Relaxed structures from a DFT study of the asymmetric 61.9° grain boundary (1 -5 5)/(-7 -1 1) (Σ17) in CsCl-type NiAl

They can include metastable forms and reference structures, such as a clean host or a free molecule. Learned potentials proposed many of the starting structures, and made any amorphous part.

A form of the boundary (160 Al and 160 Ni atoms), relaxed in r2SCAN:
320
Lattice="8.0999 0 0.0012 2.025 14.4613 -0.0011 0.0126 4.4036 32.9219" pbc="T T T"
Ni 1.012 7.231 0
Ni 5.062 7.231 0
Al 3.04 8.655 0.19
Al 7.086 8.654 0.192
Ni 5.065 10.082 0.403
Ni 9.113 10.084 0.43
Al 3.042 11.5 0.601
Al 7.085 11.5 0.609
Ni 5.07 12.92 0.771
Ni 9.106 12.914 0.813
Al 3.04 14.286 0.98
Al 7.087 14.306 1.041
Ni 3.036 1.234 1.178
Ni 7.089 1.238 1.203
Al 1.015 2.68 1.375
Al 5.063 2.678 1.413
Ni 3.039 4.108 1.618
Ni 7.091 4.107 1.622
Al 1.015 5.544 1.791
Al 5.065 5.533 1.817
Ni 3.041 6.964 2.017
Ni 7.088 6.963 2.018
Al 5.065 8.371 2.173
Al 9.115 8.377 2.168
Ni 3.042 9.81 2.414
Ni 7.09 9.808 2.418
Al 5.065 11.245 2.597
Al 9.116 11.241 2.613
Ni 3.038 12.629 2.859
Ni 7.093 12.625 2.879
Ni 1.018 0.897 3.101
Al 5.07 14.005 3.071
Al 9.112 14.009 3.088
Ni 5.065 0.93 3.253
Al 3.049 2.342 3.331
Al 7.082 2.345 3.341
Ni 1.017 3.842 3.543
Ni 5.065 3.82 3.632
Al 3.047 5.296 3.805
Al 7.086 5.296 3.806
Ni 1.017 6.763 4.013
Ni 5.067 6.732 4.053
Al 3.044 8.161 4.232
Al 7.088 8.16 4.232
Ni 5.065 9.532 4.295
Ni 9.117 9.525 4.302
Al 3.042 10.865 4.639
Al 7.091 10.859 4.651
Ni 5.067 12.283 4.908
Ni 9.118 12.279 4.918
Al 3.043 13.724 5.137
Al 7.092 13.719 5.148
Al 1.017 2.01 5.175
Ni 5.104 15.163 5.337
Ni 9.081 15.165 5.35
Al 5.067 2.165 5.427
Ni 2.99 3.478 5.366
Ni 7.144 3.481 5.371
Al 1.018 5.086 5.756
Al 5.067 4.975 5.866
Ni 3.054 6.565 5.949
Ni 7.084 6.566 5.949
Al 1.018 7.869 6.249
Al 5.069 7.881 6.246
Al 5.069 10.533 6.66
Al 9.118 10.524 6.659
Ni 3.04 11.837 6.769
Ni 7.094 11.849 6.774
Ni 1.018 3.196 7.078
Al 5.063 13.403 7.144
Al 9.124 13.401 7.148
Ni 3.045 15.14 7.243
Ni 3.046 9.071 7.321
Ni 7.094 9.08 7.321
Ni 7.094 15.072 7.273
Ni 3.063 4.639 7.407
Ni 7.075 4.645 7.409
Al 3.165 2.213 7.497
Al 6.97 2.217 7.502
Al 5.069 4.652 8.534
Al 1.019 5 8.519
Al 3.098 6.853 8.469
Al 7.042 6.858 8.471
Ni 3.046 13.215 8.711
Ni 7.094 13.204 8.741
Al 5.07 8.821 8.925
Al 9.119 8.821 8.915
Ni 4.997 14.945 9.02
Ni 9.192 14.946 9.019
Al 3.044 10.826 9.148
Al 7.095 10.829 9.155
Ni 1.021 2.54 9.345
Ni 3.039 4.678 9.85
Ni 7.1 4.679 9.854
Al 5.07 12.708 9.881
Al 9.12 12.71 9.88
Ni 5.07 6.596 10.104
Ni 1.017 6.657 10.139
Al 7.095 14.999 10.195
Ni 3.036 8.575 10.315
Ni 7.104 8.581 10.32
Al 3.045 14.835 10.376
Al 3.081 2.363 10.622
Al 7.06 2.363 10.623
Ni 5.071 10.481 10.786
Ni 9.119 10.49 10.787
Al 1.02 4.312 11.135
Al 5.07 4.31 11.158
Ni 3.045 12.465 11.237
Ni 7.097 12.519 11.243
Al 3.047 6.369 11.493
Al 7.092 6.371 11.495
Ni 5.109 14.532 11.672
Ni 9.082 14.531 11.671
Al 5.069 8.298 11.821
Al 1.02 8.317 11.85
Ni 1.021 2.068 12.083
Ni 5.07 2.053 12.107
Al 3.046 10.24 12.185
Al 7.094 10.259 12.178
Ni 3.051 4.053 12.47
Ni 7.089 4.054 12.473
Al 5.072 12.232 12.624
Al 9.12 12.235 12.627
Ni 1.02 6.069 12.876
Ni 5.069 6.071 12.88
Al 3.046 14.23 13.044
Al 7.096 14.233 13.049
Ni 3.052 8.028 13.267
Ni 7.087 8.036 13.265
Al 5.067 16.242 13.467
Al 9.124 16.243 13.466
Ni 5.072 9.978 13.608
Ni 9.118 9.985 13.615
Al 1.022 3.781 13.885
Al 5.069 3.781 13.897
Ni 3.047 11.961 13.991
Ni 7.095 11.964 13.997
Al 3.045 5.757 14.285
Al 7.095 5.761 14.283
Ni 5.07 13.961 14.418
Ni 9.123 13.966 14.419
Al 1.02 7.741 14.677
Al 5.07 7.742 14.681
Ni 3.045 15.954 14.837
Ni 7.097 15.958 14.842
Al 3.046 9.715 15.048
Al 7.096 9.717 15.049
Ni 3.044 3.485 15.27
Ni 7.098 3.491 15.259
Al 5.071 11.688 15.424
Al 9.123 11.691 15.427
Ni 1.019 5.482 15.679
Ni 5.071 5.484 15.686
Al 3.045 13.676 15.832
Al 7.098 13.677 15.834
Ni 3.045 7.452 16.091
Ni 7.095 7.453 16.091
Al 5.069 15.663 16.252
Al 9.123 15.666 16.254
Ni 1.021 9.431 16.461
Ni 5.071 9.431 16.461
Al 1.019 3.196 16.668
Al 5.073 3.198 16.67
Ni 3.048 11.409 16.831
Ni 7.098 11.41 16.831
Al 3.045 5.185 17.088
Al 7.097 5.186 17.09
Ni 5.071 13.378 17.236
Ni 9.123 13.379 17.244
Al 1.02 7.17 17.495
Al 5.072 7.173 17.499
Ni 3.045 15.371 17.664
Ni 7.098 15.377 17.653
Al 3.047 9.145 17.873
Al 7.097 9.146 17.874
Ni 3.046 2.904 18.08
Ni 7.098 2.908 18.085
Al 5.073 11.12 18.241
Al 9.123 11.12 18.246
Ni 1.02 4.896 18.503
Ni 5.072 4.9 18.504
Al 3.047 13.1 18.639
Al 7.098 13.105 18.638
Ni 3.047 6.898 18.926
Ni 7.096 6.9 18.931
Al 5.074 15.081 19.025
Al 9.12 15.081 19.038
Ni 1.024 8.876 19.307
Ni 5.071 8.883 19.314
Al 1.018 2.619 19.457
Al 5.075 2.619 19.455
Ni 3.056 10.826 19.657
Ni 7.091 10.834 19.656
Al 3.047 4.629 19.873
Al 7.097 4.632 19.879
Ni 5.073 12.791 20.042
Ni 9.122 12.792 20.047
Al 1.023 6.627 20.295
Al 5.071 6.63 20.298
Ni 3.053 14.808 20.449
Ni 7.092 14.809 20.452
Al 3.049 8.603 20.744
Al 7.096 8.622 20.738
Ni 5.073 16.809 20.815
Ni 9.121 16.793 20.839
Al 9.123 10.544 21.072
Al 5.073 10.564 21.101
Ni 1.061 4.33 21.251
Ni 5.034 4.33 21.251
Al 3.05 12.491 21.427
Al 7.096 12.492 21.429
Ni 3.046 6.343 21.679
Ni 7.098 6.396 21.686
Al 9.122 14.55 21.787
Al 5.073 14.551 21.764
Ni 1.023 8.372 22.135
Ni 5.072 8.38 22.136
Al 3.083 16.498 22.3
Al 7.061 16.498 22.301
Al 7.098 4.026 22.546
Ni 3.039 10.28 22.603
Ni 7.106 10.287 22.607
Al 3.048 3.862 22.727
Ni 9.126 12.204 22.783
Ni 5.072 12.265 22.819
Al 1.023 6.151 23.042
Al 5.073 6.154 23.041
Ni 3.042 14.183 23.069
Ni 7.104 14.184 23.072
Ni 9.122 16.322 23.578
Al 3.048 8.032 23.767
Al 7.098 8.036 23.774
Ni 0.951 3.916 23.904
Ni 5.145 3.916 23.903
Al 1.023 10.041 24.007
Al 5.073 10.04 23.998
Ni 7.097 5.646 24.211
Ni 3.049 5.658 24.181
Al 9.123 13.861 24.403
Al 5.073 14.21 24.388
Al 3.1 12.004 24.452
Al 7.045 12.008 24.453
Al 3.173 16.644 25.421
Al 6.978 16.649 25.425
Ni 3.067 14.217 25.514
Ni 7.08 14.222 25.516
Ni 3.049 3.79 25.649
Ni 3.049 9.781 25.601
Ni 7.096 9.791 25.601
Ni 7.098 3.722 25.68
Al 1.018 5.461 25.775
Al 5.08 5.459 25.778
Ni 9.125 15.665 25.844
Ni 3.048 7.013 26.149
Ni 7.102 7.024 26.154
Al 1.025 8.338 26.264
Al 5.074 8.329 26.262
Al 5.074 10.981 26.676
Al 9.124 10.993 26.673
Ni 3.059 12.296 26.973
Ni 7.089 12.296 26.973
Al 5.075 13.886 27.057
Al 9.124 13.776 27.167
Al 5.076 16.696 27.496
Ni 1.062 3.697 27.573
Ni 5.039 3.699 27.585
Ni 2.999 15.381 27.551
Ni 7.152 15.383 27.557
Al 9.125 16.851 27.748
Al 3.05 5.142 27.774
Al 7.1 5.138 27.786
Ni 1.025 6.583 28.004
Ni 5.075 6.579 28.014
Al 3.052 8.003 28.271
Al 7.1 7.997 28.283
Ni 1.026 9.336 28.62
Ni 5.078 9.329 28.627
Al 3.054 10.702 28.691
Al 7.098 10.701 28.691
Ni 5.076 12.129 28.869
Ni 9.126 12.099 28.909
Al 3.057 13.566 29.116
Al 7.095 13.565 29.118
Ni 5.078 15.041 29.29
Ni 9.125 15.02 29.38
Al 3.061 16.517 29.581
Al 7.094 16.52 29.591
Ni 5.078 17.931 29.67
Al 1.031 4.853 29.835
Ni 9.125 17.964 29.822
Al 5.073 4.857 29.851
Ni 3.05 6.237 30.043
Ni 7.104 6.233 30.063
Al 1.026 7.621 30.309
Al 5.077 7.616 30.326
Ni 3.053 9.054 30.504
Ni 7.101 9.051 30.508
Al 5.078 10.491 30.749
Al 1.028 10.484 30.754
Ni 3.055 11.899 30.904
Ni 7.102 11.897 30.905
Al 5.078 13.329 31.106
Al 9.128 13.318 31.131
Ni 3.052 14.755 31.3
Ni 7.104 14.753 31.304
Al 5.08 16.183 31.509
Al 9.128 16.182 31.547
Ni 3.054 17.623 31.719
Ni 7.106 17.628 31.745
Al 3.056 4.555 31.881
Al 7.102 4.575 31.942
Ni 1.036 5.947 32.109
Ni 5.072 5.941 32.151
Al 3.057 7.361 32.313
Al 7.101 7.361 32.321
Ni 1.03 8.778 32.492
Ni 5.078 8.78 32.519
Al 3.056 10.207 32.73
Al 7.103 10.206 32.732

A form of the boundary (148 Al and 148 Ni atoms), relaxed in r2SCAN:
296
Lattice="8.0999 0 -0.0028 2.025 14.4613 -0.0058 -2.028 3.3123 30.4568" pbc="T T T"
Ni 0 0 0
Ni 4.05 0 0
Al 6.075 1.36 0.108
Al 2.025 1.384 0.241
Ni 4.056 2.757 0.347
Ni 8.092 2.763 0.341
Al 2.024 4.215 0.606
Al 6.074 4.227 0.552
Ni 4.052 5.67 0.831
Ni 8.096 5.673 0.815
Al 2.022 7.095 1.02
Al 6.076 7.112 0.986
Ni 4.046 8.522 1.231
Ni 8.1 8.527 1.188
Al 2.022 9.939 1.383
Al 6.076 9.948 1.369
Ni 8.101 11.393 1.593
Ni 4.048 11.385 1.662
Al 2.024 12.815 1.836
Al 6.074 12.813 1.836
Ni 8.098 14.2 2.007
Ni 6.075 2.434 2.244
Ni 4.049 14.181 2.165
Al 0.005 1.103 2.272
Al 4.043 1.102 2.275
Ni 2.023 2.474 2.473
Al 4.043 3.879 2.503
Al 8.103 3.883 2.498
Ni 6.074 5.392 2.727
Ni 2.022 5.348 2.811
Al 4.04 6.847 3.01
Al 8.104 6.855 2.997
Ni 6.068 8.33 3.213
Ni 2.024 8.303 3.25
Al 4.044 9.728 3.434
Al 8.099 9.728 3.405
Ni 2.029 11.111 3.523
Ni 6.063 11.104 3.523
Al 8.096 12.432 3.827
Al 4.046 12.425 3.968
Ni 2.031 13.841 4.121
Ni 6.061 13.837 4.121
Al 6.071 0.816 4.303
Al 6.072 3.546 4.333
Al 2.022 0.82 4.393
Ni 0.033 2.265 4.531
Ni 4.009 2.268 4.537
Ni 4.093 4.988 4.548
Ni 8.046 4.993 4.544
Al 2.019 3.689 4.637
Al 6.073 6.635 4.932
Al 2.018 6.531 5.001
Ni 4.034 8.139 5.135
Ni 8.107 8.146 5.128
Al 6.075 9.44 5.436
Al 2.016 9.456 5.434
Al 2.03 12.122 5.92
Al 6.063 12.114 5.914
Ni 8.093 13.387 5.94
Ni 4.047 13.521 6.16
Ni 6.067 4.726 6.252
Al 1.96 14.993 6.312
Al 6.132 14.992 6.311
Ni 6.069 2.24 6.423
Ni 4.05 6.213 6.538
Ni 8.09 6.21 6.538
Ni 4.046 10.639 6.494
Ni 8.098 10.615 6.531
Ni 2.019 2.043 6.557
Al 0.138 3.776 6.71
Al 3.897 3.781 6.716
Al 2.02 6.274 7.636
Al 6.07 6.508 7.703
Al 4.007 8.369 7.658
Al 8.134 8.366 7.663
Ni 8.094 14.743 7.897
Al 2.019 10.307 8.112
Al 6.068 10.316 8.103
Ni -0.1 2.013 8.206
Ni 4.135 2.012 8.204
Al 8.093 12.343 8.334
Ni 2.017 3.946 8.435
Al 4.042 12.31 8.373
Ni 6.066 4.035 8.521
Ni 4.037 6.011 8.969
Ni 8.102 6.032 8.975
Al 2.062 14.199 8.986
Al 6.022 14.201 8.982
Al 2.017 1.7 9.298
Ni 2.025 8.076 9.266
Ni 6.069 8.166 9.306
Ni 4.047 10.05 9.51
Ni 8.09 10.094 9.502
Al 6.068 1.857 9.578
Al 0.007 3.774 9.853
Al 4.028 3.768 9.857
Ni 2.034 11.981 9.95
Ni 6.049 11.995 9.952
Al 2.019 5.725 10.277
Al 6.069 5.785 10.294
Ni 4.043 13.912 10.396
Ni 8.092 13.946 10.388
Al 4.043 7.788 10.613
Al 8.098 7.804 10.612
Ni 0.042 1.469 10.829
Ni 3.993 1.47 10.828
Al 2.016 9.761 10.99
Al 6.07 9.796 11.018
Ni 2.017 3.44 11.227
Ni 6.068 3.543 11.278
Al 4.04 11.694 11.379
Al 8.095 11.717 11.363
Ni -0.003 5.502 11.628
Ni 4.041 5.498 11.628
Al 2.015 13.673 11.803
Al 6.07 13.681 11.803
Ni 2.019 7.488 12.005
Ni 6.071 7.533 12.018
Al 4.042 15.653 12.223
Al 8.093 15.678 12.225
Ni 4.04 9.463 12.416
Ni 8.096 9.475 12.414
Al -0.001 3.205 12.63
Al 4.037 3.208 12.632
Ni 2.015 11.424 12.789
Ni 6.07 11.448 12.798
Al 2.02 5.193 13.028
Al 6.067 5.232 13.05
Ni 4.043 13.397 13.192
Ni 8.093 13.415 13.18
Al -0.005 7.199 13.426
Al 4.044 7.195 13.428
Ni 2.018 15.394 13.597
Ni 6.067 15.401 13.599
Al 2.018 9.168 13.821
Al 6.068 9.188 13.832
Ni 2.016 2.921 14.024
Ni 6.069 2.943 14.014
Al 4.042 11.151 14.223
Al 8.093 11.16 14.221
Ni -0.003 4.92 14.41
Ni 4.04 4.92 14.422
Al 2.015 13.126 14.618
Al 6.071 13.138 14.622
Ni 2.017 6.895 14.818
Ni 6.072 6.92 14.831
Al 4.04 15.113 15.024
Al 8.095 15.121 15.022
Ni 4.043 8.881 15.229
Ni 8.093 8.881 15.226
Al -0.009 2.642 15.435
Al 4.046 2.649 15.433
Ni 2.014 10.843 15.626
Ni 6.069 10.868 15.639
Al 2.015 4.625 15.835
Al 6.072 4.637 15.839
Ni 4.046 12.843 16.035
Ni 8.09 12.843 16.047
Al -0.006 6.603 16.236
Al 4.045 6.612 16.234
Ni 2.017 14.82 16.443
Ni 6.07 14.842 16.433
Al 2.018 8.575 16.625
Al 6.068 8.595 16.637
Ni 2.019 2.362 16.858
Ni 6.068 2.369 16.86
Al 4.043 10.568 17.029
Al 8.092 10.563 17.032
Ni -0.006 4.348 17.277
Ni 4.043 4.366 17.266
Al 2.019 12.531 17.407
Al 6.066 12.57 17.429
Ni 2.017 6.315 17.659
Ni 6.071 6.339 17.669
Al 4.049 14.555 17.826
Al 8.088 14.557 17.827
Ni -0.009 8.288 18.043
Ni 4.047 8.3 18.042
Al -0.007 2.084 18.233
Al 4.044 2.109 18.234
Ni 2.016 10.23 18.439
Ni 6.067 10.275 18.452
Al 2.016 4.082 18.654
Al 6.071 4.09 18.654
Ni 4.045 12.264 18.829
Ni 8.09 12.261 18.829
Al -0.009 6.045 19.095
Al 4.047 6.069 19.078
Ni 2.018 14.22 19.179
Ni 6.069 14.323 19.23
Al 2.016 7.967 19.439
Al 6.07 8.002 19.467
Ni 4.093 16.293 19.629
Ni 8.044 16.294 19.629
Al -0.012 9.959 19.846
Al 4.043 9.975 19.844
Ni -0.005 3.817 20.069
Ni 4.043 3.851 20.062
Al 2.017 11.978 20.163
Al 6.067 12.038 20.18
Ni 2.037 5.768 20.506
Ni 6.052 5.782 20.507
Al 4.058 13.995 20.6
Al 8.079 13.989 20.604
Ni 4.039 7.713 20.947
Al 2.018 15.906 20.88
Ni -0.003 7.669 20.955
Ni 2.018 9.596 21.152
Ni 6.061 9.687 21.191
Al 6.069 16.063 21.16
Al 2.064 3.562 21.476
Al 6.024 3.564 21.471
Ni -0.016 11.731 21.482
Ni 4.049 11.752 21.488
Ni 2.02 13.728 21.937
Ni 6.069 13.817 22.022
Al -0.007 5.42 22.123
Al 4.044 5.453 22.084
Al 6.067 7.456 22.346
Ni 3.951 15.751 22.253
Ni 8.186 15.75 22.251
Al 2.018 7.447 22.354
Ni -0.008 3.02 22.56
Al -0.048 9.397 22.794
Al 4.079 9.394 22.799
Al 2.016 11.255 22.754
Al 6.066 11.489 22.821
Al 4.19 13.981 23.741
Al 7.949 13.987 23.748
Ni -0.011 7.148 23.926
Ni 4.037 11.55 23.919
Ni -0.004 11.553 23.919
Ni 6.067 15.719 23.9
Ni 4.04 7.123 23.963
Ni 2.017 15.523 24.034
Al 1.954 2.771 24.147
Al 6.127 2.77 24.146
Ni 2.019 13.036 24.206
Ni 4.039 4.242 24.297
Ni -0.007 4.376 24.517
Al 2.023 5.649 24.543
Al 6.057 5.641 24.537
Al 2.011 8.323 25.021
Al 6.07 8.307 25.023
Ni -0.021 9.617 25.329
Ni 4.052 9.624 25.322
Al 2.013 11.128 25.525
Al 6.068 11.232 25.456
Al 6.067 14.074 25.82
Ni 0.041 12.769 25.914
Ni 3.993 12.775 25.91
Ni 4.077 15.494 25.92
Ni 8.054 15.498 25.926
Al 2.014 14.216 26.124
Al 6.064 16.943 26.064
Al 2.015 16.946 26.154
Ni 2.025 3.926 26.336
Ni 6.055 3.922 26.337
Al 4.04 5.337 26.49
Al -0.01 5.331 26.63
Ni 2.024 6.659 26.934
Ni 6.057 6.652 26.934
Al 4.042 8.035 27.023
Al -0.013 8.035 27.053
Ni 2.018 9.433 27.245
Ni 6.062 9.46 27.207
Al 4.046 10.916 27.447
Al -0.017 10.908 27.46
Ni 6.065 12.415 27.646
Ni 2.013 12.371 27.73
Al -0.017 13.88 27.959
Al 4.043 13.884 27.955
Ni 6.063 15.289 27.985
Ni 2.011 15.329 28.214
Al 4.044 16.661 28.182
Al 8.082 16.66 28.185
Ni 4.038 3.582 28.292
Ni -0.012 3.563 28.451
Al 2.012 4.949 28.622
Al 6.062 4.948 28.622
Ni 4.039 6.378 28.795
Ni -0.015 6.37 28.864
Al 2.01 7.815 29.089
Al 6.064 7.824 29.074
Ni 4.04 9.241 29.226
Ni -0.014 9.236 29.269
Al 6.064 10.668 29.438
Al 2.011 10.651 29.471
Ni -0.009 12.09 29.643
Ni 4.034 12.093 29.626
Al 2.012 13.536 29.905
Al 6.062 13.548 29.852
Ni -0.006 14.999 30.116
Ni 4.03 15.006 30.11
Al 6.062 16.379 30.216
Al 2.011 16.402 30.349

A form of the boundary (158 Al and 158 Ni atoms), relaxed in r2SCAN:
316
Lattice="8.0999 0 -0.005 2.025 14.4613 -0.003 2.0241 -0.8777 32.372" pbc="T T T"
Al 1.013 7.231 0
Al 5.062 7.231 0
Ni 3.034 8.714 0.209
Ni 7.088 8.7 0.303
Al 5.064 10.121 0.411
Al 9.109 10.125 0.43
Ni 3.041 11.54 0.558
Ni 7.085 11.537 0.675
Al 5.061 12.915 0.785
Al 9.113 12.9 0.815
Ni 3.031 14.296 0.987
Ni 7.092 14.282 1.029
Al 7.084 1.247 1.237
Al 3.036 1.261 1.192
Ni 1 2.667 1.429
Ni 5.069 2.662 1.451
Al 3.034 4.078 1.54
Al 7.084 4.088 1.638
Ni 1.009 5.486 1.764
Ni 5.059 5.491 1.772
Al 3.033 6.911 1.869
Al 7.085 6.922 1.962
Ni 5.055 8.396 2.18
Ni 9.111 8.397 2.186
Al 3.029 9.892 2.361
Al 7.086 9.852 2.442
Ni 5.059 11.273 2.651
Ni 9.101 11.282 2.724
Al 3.034 12.65 2.895
Al 7.081 12.628 2.98
Ni 5.059 13.998 2.975
Ni 9.107 13.987 3.017
Al 1.008 0.915 3.201
Al 5.056 0.909 3.22
Ni 3.032 2.406 3.373
Ni 7.08 2.354 3.454
Al 0.992 3.849 3.618
Al 5.071 3.852 3.621
Ni 3.03 5.255 3.696
Ni 7.081 5.315 3.875
Al 5.067 6.715 3.94
Al 9.097 6.712 3.935
Ni 3.034 8.105 3.921
Ni 7.081 8.091 4.093
Al 5.065 9.469 4.367
Al 9.098 9.458 4.387
Ni 3.023 10.956 4.638
Ni 7.085 10.831 4.778
Al 5.065 12.305 4.938
Al 9.089 12.344 5.038
Al 3.028 0.753 5.174
Ni 0.994 2.047 5.233
Ni 5.062 2.06 5.24
Al 7.074 0.678 5.27
Ni 3.076 13.789 5.427
Ni 7.017 13.8 5.497
Al 3.027 3.558 5.586
Al 7.083 3.571 5.658
Ni 5.032 5.165 5.717
Ni 9.13 5.173 5.717
Al 3.032 6.54 5.736
Al 7.08 6.414 6.066
Al 3.046 9.038 6.106
Al 7.06 9.012 6.489
Ni 5.037 10.337 6.56
Ni 9.117 10.285 6.593
Al 2.968 11.825 7.007
Al 7.139 11.79 7.046
Ni 5.029 3.349 7.202
Ni 1.028 3.353 7.197
Ni 5.05 7.531 7.243
Ni 9.108 7.553 7.23
Ni 9.104 13.657 7.211
Al 5.055 13.648 7.395
Al 0.832 0.996 7.513
Al 5.223 0.991 7.533
Ni 3.031 5.113 7.463
Ni 3.028 9.652 8.247
Al 3.026 2.935 8.313
Al 7.08 3.178 8.316
Al 8.982 5.328 8.449
Al 5.178 5.318 8.454
Ni 5.002 11.581 8.597
Ni 9.133 11.601 8.608
Al 3.026 7.23 8.801
Al 7.081 7.261 8.81
Ni 7.088 13.418 8.863
Ni 3.019 13.466 8.867
Al 5.168 9.215 9.132
Al 8.988 9.235 9.138
Ni 3.028 0.811 9.231
Ni 7.087 0.901 9.244
Ni 5.07 2.873 9.646
Ni 9.088 2.906 9.653
Al 7.073 11.17 9.797
Al 3.018 11.255 9.923
Ni 3.026 4.932 9.962
Ni 7.082 5 10.002
Ni 5.083 6.971 10.271
Ni 9.075 6.985 10.275
Al 5.055 13.16 10.3
Al 9.1 13.206 10.268
Al 1.008 0.69 10.623
Al 5.052 0.667 10.615
Ni 3.027 8.894 10.71
Ni 7.078 8.899 10.726
Al 3.03 2.652 11.009
Al 7.078 2.668 11.015
Ni 5.076 10.841 11.18
Ni 9.069 10.873 11.197
Al 5.048 4.678 11.332
Al 9.111 4.69 11.338
Ni 7.085 12.883 11.649
Al 3.029 6.655 11.694
Al 7.077 6.667 11.746
Ni 3.018 12.924 11.681
Ni 3.029 0.403 12.031
Ni 7.077 0.418 12.038
Al 5.045 8.607 12.124
Al 9.109 8.62 12.122
Ni 5.054 2.406 12.368
Ni 9.103 2.424 12.371
Al 3.026 10.595 12.578
Al 7.072 10.594 12.584
Ni 3.03 4.414 12.731
Ni 7.079 4.417 12.748
Al 5.053 12.582 13.012
Al 9.099 12.592 13.014
Ni 5.048 6.364 13.143
Ni 9.107 6.376 13.145
Al 5.05 0.145 13.418
Al 1.006 0.162 13.431
Ni 3.026 8.327 13.521
Ni 7.077 8.335 13.541
Al 3.028 2.141 13.798
Al 7.079 2.144 13.803
Ni 5.05 10.309 13.942
Ni 9.099 10.317 13.942
Al 5.05 4.114 14.178
Al 9.107 4.12 14.179
Ni 3.026 12.318 14.372
Ni 7.075 12.313 14.375
Al 3.029 6.082 14.568
Al 7.076 6.086 14.575
Ni 3.03 -0.151 14.794
Ni 7.075 -0.146 14.79
Al 5.048 8.052 14.963
Al 9.105 8.058 14.962
Ni 5.052 1.852 15.198
Ni 9.104 1.863 15.207
Al 3.028 10.029 15.362
Al 7.073 10.035 15.37
Ni 3.026 3.833 15.602
Ni 7.08 3.841 15.589
Al 5.051 12.017 15.779
Al 9.101 12.022 15.78
Ni 5.05 5.8 16.002
Ni 9.105 5.809 15.994
Al 7.077 14.021 16.184
Al 11.127 14.021 16.179
Ni 3.024 7.771 16.379
Ni 7.079 7.78 16.371
Al 3.028 1.558 16.593
Al 7.078 1.563 16.594
Ni 5.049 9.739 16.784
Ni 9.103 9.747 16.771
Al 5.056 3.545 17.003
Al 9.101 3.55 17.011
Ni 3.025 11.717 17.166
Ni 7.077 11.728 17.175
Al 3.024 5.522 17.411
Al 7.081 5.527 17.41
Ni 5.054 13.725 17.583
Ni 9.099 13.731 17.579
Al 5.053 7.494 17.798
Al 9.1 7.498 17.806
Ni 5.054 1.266 17.999
Ni 9.103 1.262 18.001
Al 3.022 9.46 18.194
Al 7.079 9.466 18.196
Ni 3.03 3.263 18.431
Ni 7.079 3.27 18.432
Al 5.05 11.435 18.571
Al 9.101 11.439 18.575
Ni 5.052 5.245 18.833
Ni 9.103 5.253 18.852
Al 11.123 13.417 18.942
Al 7.079 13.434 18.955
Ni 3.022 7.204 19.228
Ni 7.081 7.216 19.231
Al 3.03 0.987 19.359
Al 7.076 0.997 19.361
Ni 5.05 9.162 19.625
Ni 9.099 9.166 19.642
Al 5.057 2.986 19.79
Al 9.103 2.985 19.795
Ni 3.026 11.156 20.002
Ni 7.075 11.173 20.005
Al 7.084 4.972 20.249
Al 3.02 4.96 20.251
Ni 5.052 13.161 20.335
Ni 9.1 13.177 20.342
Al 5.052 6.912 20.627
Ni 5.044 0.696 20.724
Ni 9.111 0.656 20.692
Al 9.1 6.925 20.679
Al 3.018 8.89 21.035
Al 7.081 8.902 21.042
Ni 3.06 2.706 21.176
Ni 7.053 2.739 21.193
Al 5.051 10.912 21.358
Al 9.099 10.928 21.364
Ni 5.051 4.681 21.647
Ni 9.102 4.685 21.664
Al 7.077 12.912 21.758
Al 11.121 12.889 21.751
Al 3.029 0.374 22.105
Al 7.074 0.42 22.073
Ni 3.054 6.595 22.098
Ni 7.046 6.608 22.102
Ni 5.047 8.579 22.371
Ni 9.103 8.648 22.411
Al 9.111 2.325 22.45
Al 5.056 2.41 22.576
Ni 3.041 10.674 22.72
Ni 7.059 10.707 22.727
Ni 5.042 12.679 23.129
Ni 9.101 12.769 23.142
Al 3.141 4.345 23.235
Al 6.961 4.365 23.242
Ni 9.11 0.114 23.507
Ni 5.041 0.161 23.51
Al 5.048 6.319 23.563
Al 9.103 6.349 23.572
Ni 2.996 1.979 23.765
Ni 7.127 1.998 23.776
Al 3.147 8.252 23.925
Al 6.951 8.262 23.919
Ni 9.101 3.927 24.126
Al 5.049 10.402 24.058
Al 9.103 10.645 24.06
Al 6.906 12.589 24.84
Ni 9.098 8.467 24.91
Al 11.296 12.583 24.86
Al 7.074 -0.068 24.978
Ni 3.021 6.026 25.144
Ni 7.079 6.048 25.13
Ni 3.025 -0.077 25.163
Ni 7.1 10.231 25.171
Ni 11.101 10.227 25.177
Al 4.99 1.79 25.327
Al 9.161 1.755 25.366
Ni 7.092 3.243 25.814
Ni 3.012 3.295 25.78
Al 5.069 4.568 25.884
Al 9.083 4.542 26.267
Al 5.049 7.166 26.307
Al 9.097 7.039 26.637
Ni 2.999 8.407 26.657
Ni 7.097 8.415 26.656
Al 5.046 10.009 26.715
Al 9.102 10.022 26.788
Ni 5.112 -0.22 26.876
Ni 9.053 -0.209 26.947
Ni 7.067 11.519 27.133
Ni 11.135 11.533 27.14
Al 5.055 12.902 27.103
Al 9.101 12.827 27.199
Al 3.04 1.236 27.335
Al 7.064 1.275 27.435
Ni 5.044 2.748 27.595
Ni 9.106 2.624 27.736
Al 3.031 4.122 27.987
Al 7.064 4.111 28.006
Ni 5.048 5.489 28.28
Al 3.032 6.868 28.438
Al 7.062 6.864 28.433
Ni 9.095 5.475 28.452
Ni 5.048 8.265 28.499
Ni 9.099 8.324 28.677
Al 7.058 9.728 28.752
Al 11.137 9.731 28.756
Ni 5.049 11.226 28.919
Ni 9.097 11.174 29
Al 7.073 12.671 29.153
Al 11.12 12.665 29.172
Ni 3.022 -0.408 29.357
Ni 7.07 -0.418 29.398
Al 5.048 0.952 29.394
Al 9.095 0.93 29.478
Ni 3.028 2.297 29.65
Ni 7.07 2.307 29.722
Al 5.043 3.728 29.931
Al 9.1 3.688 30.012
Ni 3.018 5.183 30.187
Ni 7.074 5.184 30.193
Al 5.044 6.658 30.411
Al 9.096 6.669 30.504
Ni 7.07 8.089 30.601
Ni 11.12 8.094 30.609
Al 5.045 9.492 30.735
Al 9.095 9.501 30.833
Ni 7.06 10.918 30.923
Ni 11.129 10.913 30.945
Al 5.045 12.333 31.136
Al 9.093 12.319 31.181
Ni 5.037 -0.702 31.344
Ni 9.098 -0.716 31.387
Al 3.016 0.68 31.559
Al 7.068 0.665 31.589
Ni 5.044 2.042 31.698
Ni 9.088 2.039 31.816
Al 3.02 3.455 31.943
Al 7.065 3.459 31.962
Ni 5.041 4.88 32.071
Ni 9.095 4.866 32.164
